Relaxed structures from a DFT study of Al3Ta (I4/mmm)

They can include metastable forms and reference structures, such as a clean host or a free molecule. Learned potentials proposed many of the starting structures, and made any amorphous part.

A crystal (Al3Ta), relaxed in rev-vdW-DF2:
4
Lattice="-3.846 0 0 0 3.846 0 1.923 -1.923 -4.2749" pbc="T T T"
Al -1.923 0 -2.137
Al 0 1.923 -2.137
Ta 0 0 0
Al -1.923 1.923 0

A crystal (Al3Ta), relaxed in r2SCAN+rVV10:
4
Lattice="-3.8292 0 0 0 3.8292 0 1.9146 -1.9146 -4.245" pbc="T T T"
Al -1.915 0 -2.123
Al 0 1.915 -2.123
Ta 0 0 0
Al -1.915 1.915 0

A crystal (Al3Ta), relaxed in optB88-vdW:
4
Lattice="-3.8531 0 0 0 3.8531 0 1.9265 -1.9265 -4.2857" pbc="T T T"
Al -1.927 0 -2.143
Al 0 1.927 -2.143
Ta 0 0 0
Al -1.927 1.927 0

A crystal (Al3Ta), relaxed in RPBE:
4
Lattice="-3.8829 0 0 0 3.8829 0 1.9415 -1.9415 -4.3065" pbc="T T T"
Al -1.941 0 -2.153
Al 0 1.941 -2.153
Ta 0 0 0
Al -1.941 1.941 0
